Relaxed surfaces of Fe2SiO4 (Pnma)

Miller indices refer to the conventional cell with roughly a = 10.5 Å, b = 6.1 Å, c = 4.8 Å. A slab's termination, or an adsorbate's site, needn't be the most stable one. Unless it was free, the lattice is the bulk crystal's, which may come from another functional.

A (010) slab with H2O added as an adsorbate (32 Fe, 2 H, 65 O and 16 Si atoms), relaxed in r2SCAN+U with the first 34 atoms held:
115
Lattice="9.6657 0 0 0 10.5008 0 0 0 26.3433" pbc="T T F"
O 0.396 2.518 6.416
O 5.228 2.518 6.416
Fe 4.758 0.663 6.533
Fe 9.592 0.664 6.533
O 1.777 8.114 6.473
O 6.611 8.113 6.473
O 1.854 0.295 6.803
O 6.685 0.294 6.803
O 0.694 5.261 6.992
O 5.529 5.261 6.99
Fe 0.287 7.162 7.225
Fe 5.119 7.162 7.224
Si 0.043 3.826 7.353
Si 4.876 3.826 7.352
Si 2.341 9.311 7.353
Si 7.174 9.311 7.352
O 3.995 9.516 7.383
O 8.828 9.517 7.382
O 3.274 3.88 7.518
O 8.107 3.878 7.519
Fe 2.222 2.16 7.625
Fe 7.053 2.158 7.624
Fe 2.25 5.202 8.583
Fe 7.083 5.202 8.582
O 0.878 3.429 8.743
O 5.711 3.43 8.743
O 3.861 6.873 8.794
O 8.694 6.875 8.795
O 1.715 9.125 8.876
O 6.549 9.126 8.876
O 3.418 1.413 9.097
O 8.25 1.412 9.096
Fe 0.037 10.166 9.172
Fe 4.87 10.168 9.172
O 1.266 6.212 10.163
Si 4.467 6.241 10.181
O 6.1 6.22 10.17
Si 9.299 6.235 10.171
O 8.603 4.747 10.327
O 3.771 4.754 10.35
Fe 0.017 2.885 10.436
Fe 4.849 2.879 10.436
O 1.13 0.892 10.489
Si 2.75 0.916 10.499
O 5.955 0.887 10.496
Si 7.575 0.914 10.494
Fe 2.347 8.166 10.511
Fe 7.168 8.174 10.54
O 3.494 9.951 10.738
O 8.314 9.95 10.738
O 8.652 7.047 11.455
O 3.828 7.056 11.471
O 3.427 1.797 11.708
O 8.254 1.803 11.694
Fe 7.253 5.192 11.75
Fe 2.402 5.192 11.751
Fe 9.653 0.101 12.144
O 1.056 3.44 12.122
O 5.86 3.438 12.134
Fe 4.821 0.059 12.165
O 1.387 8.705 12.308
O 6.246 8.662 12.424
O 1.072 5.754 13.229
O 5.892 5.774 13.211
O 8.419 4.278 13.346
Fe 9.59 7.568 13.291
Si 0.368 4.253 13.362
O 3.585 4.3 13.434
Si 5.2 4.278 13.357
Fe 4.73 7.522 13.351
O 1.403 0.497 13.519
O 6.221 0.493 13.536
Fe 2.476 2.317 13.472
Fe 7.351 2.339 13.47
Si 2.043 9.478 13.604
O 3.673 9.465 13.664
Si 6.916 9.497 13.669
O 8.537 9.584 13.678
O 1.066 3.636 14.709
O 5.928 3.709 14.717
Fe 7.299 5.326 14.822
Fe 2.443 5.271 14.87
O 8.641 6.826 14.906
O 1.315 8.818 14.909
O 6.326 8.897 15.078
O 3.346 1.657 15.218
O 8.257 1.864 15.229
O 4.025 6.856 15.17
Fe 4.795 10.436 15.239
Fe 9.567 0.062 15.257
Fe 4.695 2.892 16.193
O 1.326 6.343 16.28
Si 9.355 6.431 16.342
Fe 2.573 8.174 16.343
O 5.824 1.28 16.363
O 1.032 1.175 16.516
Fe 0.106 3.001 16.465
O 3.78 4.619 16.507
O 8.803 4.876 16.54
Si 4.53 6.106 16.547
Si 2.632 1.006 16.569
Si 7.423 1.4 16.592
Fe 7.578 8.62 16.599
O 3.233 10.006 16.653
O 6.119 5.894 16.751
O 8.083 10.456 16.908
Fe 7.143 4.391 17.454
O 8.808 7.431 17.453
O 7.726 2.605 17.671
O 3.661 6.852 17.72
O 3.257 1.944 17.784
Fe 2.305 5.427 17.895
H 2.601 2.594 18.115
O 1.318 3.805 18.187
H 0.79 3.67 18.979

A (010) slab with NH3 added as an adsorbate (32 Fe, 3 H, 1 N, 64 O and 16 Si atoms), relaxed in r2SCAN+U with the first 34 atoms held:
116
Lattice="9.6657 0 0 0 10.5008 0 0 0 26.3433" pbc="T T F"
O 0.396 2.518 6.416
O 5.228 2.518 6.416
Fe 4.758 0.663 6.533
Fe 9.592 0.664 6.533
O 1.777 8.114 6.473
O 6.611 8.113 6.473
O 1.854 0.295 6.803
O 6.685 0.294 6.803
O 0.694 5.261 6.992
O 5.529 5.261 6.99
Fe 0.287 7.162 7.225
Fe 5.119 7.162 7.224
Si 0.043 3.826 7.353
Si 4.876 3.826 7.352
Si 2.341 9.311 7.353
Si 7.174 9.311 7.352
O 3.995 9.516 7.383
O 8.828 9.517 7.382
O 3.274 3.88 7.518
O 8.107 3.878 7.519
Fe 2.222 2.16 7.625
Fe 7.053 2.158 7.624
Fe 2.25 5.202 8.583
Fe 7.083 5.202 8.582
O 0.878 3.429 8.743
O 5.711 3.43 8.743
O 3.861 6.873 8.794
O 8.694 6.875 8.795
O 1.715 9.125 8.876
O 6.549 9.126 8.876
O 3.418 1.413 9.097
O 8.25 1.412 9.096
Fe 0.037 10.166 9.172
Fe 4.87 10.168 9.172
O 1.269 6.224 10.158
Si 4.469 6.242 10.172
O 6.102 6.223 10.16
Si 9.302 6.244 10.172
O 3.777 4.753 10.336
O 8.612 4.752 10.331
Fe 0.01 2.874 10.429
Fe 4.839 2.872 10.427
O 1.124 0.885 10.49
Si 2.744 0.914 10.498
O 5.955 0.884 10.493
Si 7.575 0.915 10.497
Fe 2.337 8.179 10.538
Fe 7.167 8.181 10.547
O 3.494 9.955 10.748
O 8.322 9.955 10.747
O 3.827 7.061 11.454
O 8.656 7.057 11.455
O 3.414 1.808 11.7
O 8.243 1.808 11.701
Fe 2.411 5.189 11.73
Fe 7.242 5.178 11.718
O 1.022 3.45 12.113
O 5.858 3.442 12.115
Fe 4.817 0.086 12.181
Fe 9.643 0.089 12.173
O 1.409 8.683 12.394
O 6.25 8.672 12.427
O 1.095 5.77 13.19
O 5.912 5.765 13.183
Si 0.366 4.292 13.347
Si 5.192 4.28 13.344
Fe 4.747 7.547 13.302
Fe 9.594 7.55 13.302
O 3.575 4.313 13.403
O 8.411 4.32 13.405
O 1.368 0.488 13.54
Fe 2.448 2.332 13.452
Fe 7.291 2.336 13.46
O 6.204 0.483 13.557
Si 2.051 9.492 13.678
O 3.682 9.532 13.705
Si 6.893 9.488 13.707
O 8.522 9.544 13.715
O 1.07 3.676 14.687
O 5.897 3.684 14.693
Fe 2.489 5.376 14.834
Fe 7.295 5.426 14.775
O 4.031 6.824 15.003
O 8.825 6.773 14.966
O 1.435 8.854 15.051
O 6.309 8.868 15.103
O 3.275 1.743 15.2
O 8.12 1.793 15.222
Fe 4.674 10.471 15.3
Fe 9.505 10.492 15.299
Fe 4.653 2.955 16.161
Fe 9.545 2.984 16.189
O 0.868 1.264 16.417
O 5.696 1.275 16.4
O 1.444 6.099 16.43
Si 9.496 6.357 16.42
O 6.238 6.005 16.538
Si 4.615 6.307 16.455
Fe 2.715 8.43 16.545
Si 2.474 1.301 16.603
Si 7.299 1.346 16.608
O 3.944 4.793 16.557
Fe 7.604 8.519 16.615
O 8.869 4.834 16.682
O 3.121 10.339 16.887
O 7.969 10.41 16.933
Fe 7.08 4.403 17.369
O 3.992 7.307 17.543
O 8.937 7.417 17.48
O 2.817 2.556 17.6
O 7.592 2.601 17.623
Fe 2.263 4.409 17.626
H 2.762 6.483 18.895
N 2.069 5.785 19.203
H 1.163 6.252 19.2
H 2.286 5.522 20.157

A (010) slab with NH3 added as an adsorbate (32 Fe, 3 H, 1 N, 64 O and 16 Si atoms), relaxed in r2SCAN+U with the first 34 atoms held:
116
Lattice="9.6657 0 0 0 10.5008 0 0 0 26.3433" pbc="T T F"
O 0.396 2.518 6.416
O 5.228 2.518 6.416
Fe 4.758 0.663 6.533
Fe 9.592 0.664 6.533
O 1.777 8.114 6.473
O 6.611 8.113 6.473
O 1.854 0.295 6.803
O 6.685 0.294 6.803
O 0.694 5.261 6.992
O 5.529 5.261 6.99
Fe 0.287 7.162 7.225
Fe 5.119 7.162 7.224
Si 0.043 3.826 7.353
Si 4.876 3.826 7.352
Si 2.341 9.311 7.353
Si 7.174 9.311 7.352
O 3.995 9.516 7.383
O 8.828 9.517 7.382
O 3.274 3.88 7.518
O 8.107 3.878 7.519
Fe 2.222 2.16 7.625
Fe 7.053 2.158 7.624
Fe 2.25 5.202 8.583
Fe 7.083 5.202 8.582
O 0.878 3.429 8.743
O 5.711 3.43 8.743
O 3.861 6.873 8.794
O 8.694 6.875 8.795
O 1.715 9.125 8.876
O 6.549 9.126 8.876
O 3.418 1.413 9.097
O 8.25 1.412 9.096
Fe 0.037 10.166 9.172
Fe 4.87 10.168 9.172
O 1.266 6.209 10.165
Si 4.467 6.241 10.182
O 6.099 6.219 10.169
Si 9.298 6.233 10.171
O 8.603 4.746 10.325
O 3.77 4.754 10.35
Fe 0.015 2.885 10.434
Fe 4.847 2.878 10.433
O 1.13 0.893 10.489
Si 2.75 0.915 10.499
O 5.956 0.885 10.497
Si 7.576 0.914 10.495
Fe 2.349 8.164 10.509
Fe 7.17 8.173 10.538
O 3.494 9.951 10.736
O 8.315 9.951 10.738
O 8.652 7.045 11.456
O 3.828 7.056 11.472
O 3.428 1.796 11.708
O 8.253 1.802 11.698
Fe 2.4 5.187 11.751
Fe 7.253 5.196 11.751
Fe 9.655 0.103 12.146
O 1.053 3.439 12.12
O 5.862 3.44 12.122
Fe 4.824 0.054 12.16
O 1.388 8.701 12.301
O 6.247 8.665 12.419
O 1.072 5.743 13.241
O 5.882 5.775 13.206
Si 5.2 4.277 13.344
O 8.412 4.279 13.341
Fe 9.593 7.573 13.293
Si 0.358 4.247 13.358
O 3.583 4.285 13.435
Fe 4.728 7.519 13.357
O 1.413 0.495 13.51
O 6.226 0.496 13.535
Fe 2.477 2.305 13.47
Fe 7.367 2.336 13.485
Si 2.043 9.473 13.6
O 3.675 9.459 13.659
Si 6.924 9.498 13.661
O 8.542 9.594 13.677
O 1.044 3.602 14.703
O 5.942 3.703 14.696
Fe 7.293 5.334 14.836
Fe 2.436 5.258 14.87
O 8.626 6.848 14.901
O 1.308 8.817 14.899
O 6.33 8.893 15.068
O 3.338 1.649 15.24
O 4.015 6.853 15.185
Fe 4.814 10.42 15.223
Fe 9.57 0.064 15.282
O 8.274 1.886 15.261
Fe 4.713 2.891 16.146
O 1.319 6.339 16.266
Si 9.349 6.455 16.336
Fe 2.561 8.123 16.338
O 5.826 1.269 16.364
O 1.064 1.095 16.545
Fe 0.196 3.057 16.477
O 3.771 4.586 16.472
O 8.77 4.92 16.536
Si 2.649 0.933 16.563
Si 7.428 1.411 16.609
Si 4.51 6.08 16.558
Fe 7.582 8.633 16.589
O 3.276 9.939 16.638
O 6.101 5.879 16.754
O 8.076 10.462 16.924
O 8.834 7.475 17.444
Fe 7.149 4.389 17.455
O 7.674 2.598 17.709
O 3.632 6.784 17.741
O 3.32 1.817 17.826
Fe 2.272 5.339 17.891
H 3.952 1.299 18.335
N 1.125 3.778 18.263
H 1.664 3.012 18.658
H 0.364 3.954 18.913

A (010) slab with NH3 added as an adsorbate (32 Fe, 3 H, 1 N, 64 O and 16 Si atoms), relaxed in r2SCAN+U with the first 34 atoms held:
116
Lattice="9.6657 0 0 0 10.5008 0 0 0 26.3433" pbc="T T F"
O 0.396 2.518 6.416
O 5.228 2.518 6.416
Fe 4.758 0.663 6.533
Fe 9.592 0.664 6.533
O 1.777 8.114 6.473
O 6.611 8.113 6.473
O 1.854 0.295 6.803
O 6.685 0.294 6.803
O 0.694 5.261 6.992
O 5.529 5.261 6.99
Fe 0.287 7.162 7.225
Fe 5.119 7.162 7.224
Si 0.043 3.826 7.353
Si 4.876 3.826 7.352
Si 2.341 9.311 7.353
Si 7.174 9.311 7.352
O 3.995 9.516 7.383
O 8.828 9.517 7.382
O 3.274 3.88 7.518
O 8.107 3.878 7.519
Fe 2.222 2.16 7.625
Fe 7.053 2.158 7.624
Fe 2.25 5.202 8.583
Fe 7.083 5.202 8.582
O 0.878 3.429 8.743
O 5.711 3.43 8.743
O 3.861 6.873 8.794
O 8.694 6.875 8.795
O 1.715 9.125 8.876
O 6.549 9.126 8.876
O 3.418 1.413 9.097
O 8.25 1.412 9.096
Fe 0.037 10.166 9.172
Fe 4.87 10.168 9.172
O 1.271 6.224 10.158
Si 4.467 6.243 10.172
O 6.1 6.221 10.159
Si 9.304 6.246 10.175
O 3.777 4.753 10.342
O 8.619 4.751 10.329
Fe 0.022 2.88 10.442
Fe 4.84 2.873 10.429
O 1.124 0.888 10.491
Si 2.744 0.916 10.498
O 5.956 0.888 10.492
Si 7.576 0.92 10.497
Fe 2.333 8.183 10.539
Fe 7.172 8.183 10.549
O 8.321 9.958 10.749
O 3.495 9.958 10.75
O 3.821 7.065 11.449
O 8.661 7.056 11.462
O 3.413 1.815 11.696
O 8.249 1.818 11.692
Fe 2.411 5.186 11.737
Fe 7.232 5.166 11.699
O 5.847 3.43 12.137
Fe 4.817 0.099 12.181
Fe 9.642 0.082 12.172
O 1.019 3.445 12.158
O 1.408 8.689 12.394
O 6.251 8.672 12.425
O 5.889 5.771 13.149
O 1.107 5.781 13.191
Fe 9.607 7.549 13.334
Fe 4.734 7.565 13.286
Fe 7.293 2.358 13.446
Si 0.354 4.316 13.374
O 3.567 4.312 13.426
Si 5.184 4.284 13.36
O 8.397 4.357 13.387
O 1.365 0.495 13.539
O 6.214 0.486 13.546
Fe 2.437 2.345 13.452
Si 2.051 9.499 13.677
O 3.681 9.544 13.705
Si 6.897 9.491 13.701
O 8.528 9.521 13.714
O 1.022 3.732 14.744
O 5.91 3.74 14.718
Fe 7.279 5.556 14.693
Fe 2.495 5.406 14.847
O 8.885 6.681 15.013
O 4.048 6.825 14.983
O 1.427 8.857 15.042
O 6.313 8.876 15.101
O 3.279 1.771 15.184
O 8.144 1.782 15.163
Fe 9.518 0.022 15.285
Fe 4.671 10.488 15.298
Fe 4.65 2.985 16.18
Fe 9.518 3.038 16.254
O 0.869 1.3 16.406
O 5.706 1.304 16.375
Si 4.65 6.359 16.443
Si 7.312 1.372 16.548
O 6.287 6.092 16.491
O 1.525 6.199 16.459
Si 9.561 6.394 16.502
Si 2.473 1.333 16.587
O 4.001 4.841 16.601
Fe 2.691 8.445 16.564
Fe 7.599 8.563 16.627
O 3.114 10.365 16.866
O 7.974 10.448 16.924
O 9.04 4.898 16.991
Fe 7.135 4.484 17.266
O 7.637 2.667 17.507
O 4.05 7.382 17.519
O 8.995 7.539 17.464
O 2.834 2.589 17.576
Fe 2.289 4.454 17.629
H 2.882 6.495 18.918
N 2.199 5.798 19.248
H 1.306 6.274 19.33
H 2.474 5.492 20.173

A (010) slab (32 Fe, 64 O and 16 Si atoms), relaxed in r2SCAN+U with the first 34 atoms held:
112
Lattice="9.6657 0 0 0 10.5008 0 0 0 26.3433" pbc="T T F"
O 0.396 2.518 6.416
O 5.228 2.518 6.416
Fe 4.758 0.663 6.533
Fe 9.592 0.664 6.533
O 1.777 8.114 6.473
O 6.611 8.113 6.473
O 1.854 0.295 6.803
O 6.685 0.294 6.803
O 0.694 5.261 6.992
O 5.529 5.261 6.99
Fe 0.287 7.162 7.225
Fe 5.119 7.162 7.224
Si 0.043 3.826 7.353
Si 4.876 3.826 7.352
Si 2.341 9.311 7.353
Si 7.174 9.311 7.352
O 3.995 9.516 7.383
O 8.828 9.517 7.382
O 3.274 3.88 7.518
O 8.107 3.878 7.519
Fe 2.222 2.16 7.625
Fe 7.053 2.158 7.624
Fe 2.25 5.202 8.583
Fe 7.083 5.202 8.582
O 0.878 3.429 8.743
O 5.711 3.43 8.743
O 3.861 6.873 8.794
O 8.694 6.875 8.795
O 1.715 9.125 8.876
O 6.549 9.126 8.876
O 3.418 1.413 9.097
O 8.25 1.412 9.096
Fe 0.037 10.166 9.172
Fe 4.87 10.168 9.172
O 1.27 6.226 10.153
Si 4.469 6.25 10.175
O 6.102 6.226 10.153
Si 9.302 6.25 10.175
O 3.79 4.753 10.334
O 8.623 4.753 10.333
Fe 0.019 2.876 10.442
Fe 4.852 2.876 10.442
O 1.124 0.89 10.492
Si 2.744 0.919 10.497
O 5.956 0.89 10.492
Si 7.577 0.919 10.496
Fe 2.333 8.187 10.551
Fe 7.166 8.187 10.55
O 3.491 9.96 10.753
O 8.324 9.96 10.753
O 3.824 7.065 11.457
O 8.657 7.065 11.457
O 3.416 1.824 11.686
O 8.249 1.825 11.684
Fe 2.396 5.161 11.694
Fe 7.228 5.16 11.692
Fe 4.812 0.087 12.181
Fe 9.645 0.089 12.182
O 0.999 3.425 12.188
O 5.832 3.424 12.189
O 1.409 8.683 12.418
O 6.241 8.684 12.418
O 1.075 5.79 13.123
O 5.908 5.789 13.122
Fe 4.75 7.563 13.324
Fe 9.583 7.563 13.325
Fe 2.436 2.371 13.432
Fe 7.268 2.372 13.431
Si 0.326 4.33 13.376
Si 5.159 4.33 13.377
O 3.539 4.36 13.382
O 8.371 4.36 13.382
O 1.375 0.496 13.54
O 6.208 0.496 13.539
Si 2.054 9.499 13.7
O 3.687 9.522 13.722
Si 6.887 9.5 13.699
O 8.52 9.522 13.721
Fe 2.453 5.583 14.705
Fe 7.287 5.585 14.702
O 0.997 3.833 14.777
O 5.831 3.834 14.778
O 4.131 6.625 14.999
O 8.964 6.624 15
O 3.297 1.815 15.13
O 8.13 1.813 15.128
O 1.445 8.876 15.081
O 6.279 8.877 15.08
Fe 4.668 0.047 15.293
Fe 9.501 0.047 15.293
Fe 4.638 3.094 16.249
Fe 9.47 3.095 16.248
O 0.86 1.37 16.356
O 5.693 1.37 16.355
Si 2.461 1.422 16.522
Si 7.295 1.421 16.52
O 1.58 6.232 16.492
O 6.412 6.232 16.491
Si 4.758 6.44 16.523
Si 9.591 6.44 16.524
Fe 2.703 8.588 16.652
Fe 7.536 8.588 16.651
O 3.114 10.487 16.885
O 7.947 10.488 16.884
O 4.268 4.957 17.073
O 9.102 4.957 17.075
Fe 2.343 4.583 17.344
Fe 7.176 4.583 17.339
O 4.198 7.64 17.4
O 9.03 7.639 17.401
O 2.82 2.73 17.457
O 7.653 2.73 17.453
